Relaxed surfaces of MnRh2Al2Ga2 (R-3m)

Miller indices refer to the conventional cell with roughly a = 4.3 Å, c = 20.2 Å. A slab's termination, or an adsorbate's site, needn't be the most stable one. Unless it was free, the lattice is the bulk crystal's, which may come from another functional.

A (01-15) slab (12 Al, 12 Ga, 6 Mn and 12 Rh atoms), relaxed in r2SCAN:
42
Lattice="4.231 0 0 0 18.1048 0 0 0 21.5823" pbc="T T F"
Rh 2.115 3.521 7.534
Al 0 4.955 7.494
Rh 0 12.574 7.534
Al 2.115 14.007 7.494
Ga 0 2.232 7.642
Ga 2.115 11.285 7.642
Ga 2.115 8.164 8.043
Ga 0 17.216 8.043
Mn 2.115 0.703 8.097
Mn 0 9.755 8.097
Rh 0 7.095 8.839
Rh 2.115 16.148 8.839
Al 2.115 5.474 9.038
Al 0 14.526 9.038
Al 2.115 2.783 9.878
Al 0 11.836 9.878
Rh 0 1.154 10.003
Rh 2.115 10.206 10.003
Ga 2.115 0.008 10.66
Ga 0 9.061 10.66
Mn 2.115 7.416 10.791
Mn 0 16.468 10.791
Ga 0 5.771 10.923
Ga 2.115 14.823 10.923
Rh 2.115 4.625 11.579
Rh 0 13.678 11.579
Al 0 2.996 11.705
Al 2.115 12.048 11.705
Al 0 0.305 12.545
Al 2.115 9.358 12.545
Rh 0 7.736 12.743
Rh 2.115 16.789 12.743
Mn 0 5.076 13.485
Ga 2.115 6.668 13.539
Mn 2.115 14.129 13.485
Ga 0 15.72 13.539
Ga 2.115 3.547 13.94
Ga 0 12.599 13.94
Rh 0 2.258 14.048
Rh 2.115 11.31 14.048
Al 2.115 0.824 14.088
Al 0 9.877 14.088

A (01-15) slab with H added as an adsorbate (24 Al, 24 Ga, 1 H, 12 Mn and 24 Rh atoms, net moment 0.1 μB), relaxed in r2SCAN with the first 48 atoms held:
85
Lattice="8.462 0 0 0 18.1048 0 0 0 21.5823" pbc="T T F"
Al 0 4.955 6.244
Al 4.231 4.955 6.244
Al 2.115 14.007 6.244
Al 6.346 14.007 6.244
Rh 2.115 3.521 6.284
Rh 6.346 3.521 6.284
Rh 0 12.574 6.284
Rh 4.231 12.574 6.284
Ga 0 2.232 6.392
Ga 4.231 2.232 6.392
Ga 2.115 11.285 6.392
Ga 6.346 11.285 6.392
Mn 2.115 0.703 6.847
Mn 6.346 0.703 6.847
Ga 2.115 8.164 6.793
Ga 6.346 8.164 6.793
Mn 0 9.755 6.847
Mn 4.231 9.755 6.847
Ga 0 17.216 6.793
Ga 4.231 17.216 6.793
Rh 0 7.095 7.589
Rh 4.231 7.095 7.589
Rh 2.115 16.148 7.589
Rh 6.346 16.148 7.589
Al 2.115 5.474 7.788
Al 6.346 5.474 7.788
Al 0 14.526 7.788
Al 4.231 14.526 7.788
Al 2.115 2.783 8.628
Al 6.346 2.783 8.628
Al 0 11.836 8.628
Al 4.231 11.836 8.628
Rh 0 1.154 8.753
Rh 4.231 1.154 8.753
Rh 2.115 10.206 8.753
Rh 6.346 10.206 8.753
Ga 2.115 0.008 9.41
Ga 6.346 0.008 9.41
Ga 0 9.061 9.41
Ga 4.231 9.061 9.41
Mn 2.115 7.416 9.541
Mn 6.346 7.416 9.541
Mn 0 16.468 9.541
Mn 4.231 16.468 9.541
Ga 0 5.771 9.673
Ga 4.231 5.771 9.673
Ga 2.115 14.823 9.673
Ga 6.346 14.823 9.673
Rh 2.114 4.634 10.317
Rh 6.345 4.634 10.315
Rh 0 13.684 10.334
Rh 4.231 13.682 10.329
Al 4.232 2.996 10.448
Al 8.457 3 10.464
Al 2.118 12.049 10.452
Al 6.344 12.049 10.453
Al 0 0.318 11.261
Al 4.22 0.309 11.294
Al 2.122 9.348 11.295
Al 6.351 9.349 11.293
Rh 0.009 7.722 11.489
Rh 4.24 7.72 11.496
Rh 2.11 16.793 11.494
Rh 6.351 16.794 11.499
Mn 0.009 5.028 12.227
Mn 4.248 5.055 12.234
Mn 2.118 14.132 12.234
Mn 6.348 14.131 12.235
Ga 2.118 6.644 12.284
Ga 6.365 6.647 12.284
Ga 0.002 15.735 12.294
Ga 4.232 15.724 12.29
Ga 2.116 3.494 12.604
Ga 6.387 3.488 12.616
Ga 0.003 12.589 12.677
Ga 4.234 12.586 12.67
Rh 4.242 2.244 12.801
Al 0.005 9.865 12.831
Al 4.235 9.864 12.837
Rh 2.119 11.302 12.794
Rh 6.35 11.301 12.795
Al 2.136 0.772 12.906
Al 6.333 0.783 12.872
Rh 0.013 2.144 12.932
H 0.636 0.975 13.983

A (01-15) slab with H added as an adsorbate (24 Al, 24 Ga, 1 H, 12 Mn and 24 Rh atoms, net moment 0.2 μB), relaxed in r2SCAN with the first 48 atoms held:
85
Lattice="8.462 0 0 0 18.1048 0 0 0 21.5823" pbc="T T F"
Al 0 4.955 6.244
Al 4.231 4.955 6.244
Al 2.115 14.007 6.244
Al 6.346 14.007 6.244
Rh 2.115 3.521 6.284
Rh 6.346 3.521 6.284
Rh 0 12.574 6.284
Rh 4.231 12.574 6.284
Ga 0 2.232 6.392
Ga 4.231 2.232 6.392
Ga 2.115 11.285 6.392
Ga 6.346 11.285 6.392
Mn 2.115 0.703 6.847
Mn 6.346 0.703 6.847
Ga 2.115 8.164 6.793
Ga 6.346 8.164 6.793
Mn 0 9.755 6.847
Mn 4.231 9.755 6.847
Ga 0 17.216 6.793
Ga 4.231 17.216 6.793
Rh 0 7.095 7.589
Rh 4.231 7.095 7.589
Rh 2.115 16.148 7.589
Rh 6.346 16.148 7.589
Al 2.115 5.474 7.788
Al 6.346 5.474 7.788
Al 0 14.526 7.788
Al 4.231 14.526 7.788
Al 2.115 2.783 8.628
Al 6.346 2.783 8.628
Al 0 11.836 8.628
Al 4.231 11.836 8.628
Rh 0 1.154 8.753
Rh 4.231 1.154 8.753
Rh 2.115 10.206 8.753
Rh 6.346 10.206 8.753
Ga 2.115 0.008 9.41
Ga 6.346 0.008 9.41
Ga 0 9.061 9.41
Ga 4.231 9.061 9.41
Mn 2.115 7.416 9.541
Mn 6.346 7.416 9.541
Mn 0 16.468 9.541
Mn 4.231 16.468 9.541
Ga 0 5.771 9.673
Ga 4.231 5.771 9.673
Ga 2.115 14.823 9.673
Ga 6.346 14.823 9.673
Rh 2.115 4.624 10.338
Rh 6.345 4.628 10.332
Rh 0 13.684 10.329
Rh 4.231 13.676 10.328
Al 0.002 3.014 10.437
Al 4.233 2.991 10.453
Al 2.117 12.05 10.452
Al 6.345 12.05 10.451
Al 4.235 0.292 11.293
Al 8.46 0.314 11.284
Al 2.115 9.354 11.294
Al 6.346 9.355 11.293
Rh 4.23 7.74 11.489
Rh 8.46 7.733 11.495
Rh 2.11 16.79 11.495
Rh 6.352 16.783 11.492
Mn 4.229 5.081 12.243
Mn 2.113 14.128 12.233
Mn 6.348 14.126 12.234
Mn 8.454 5.089 12.268
Ga 2.12 6.662 12.284
Ga 6.337 6.666 12.291
Ga 0.001 15.728 12.3
Ga 4.231 15.711 12.28
Ga 2.167 3.508 12.616
Ga 6.303 3.5 12.6
Ga 0 12.597 12.677
Ga 4.23 12.601 12.689
Al 2.109 0.802 12.842
Al 6.366 0.803 12.839
Rh 4.234 2.21 12.817
Rh 0.001 2.327 12.826
Al 4.231 9.878 12.832
Al 8.461 9.876 12.835
Rh 2.115 11.307 12.795
Rh 6.346 11.308 12.795
H 0.328 3.813 13.677
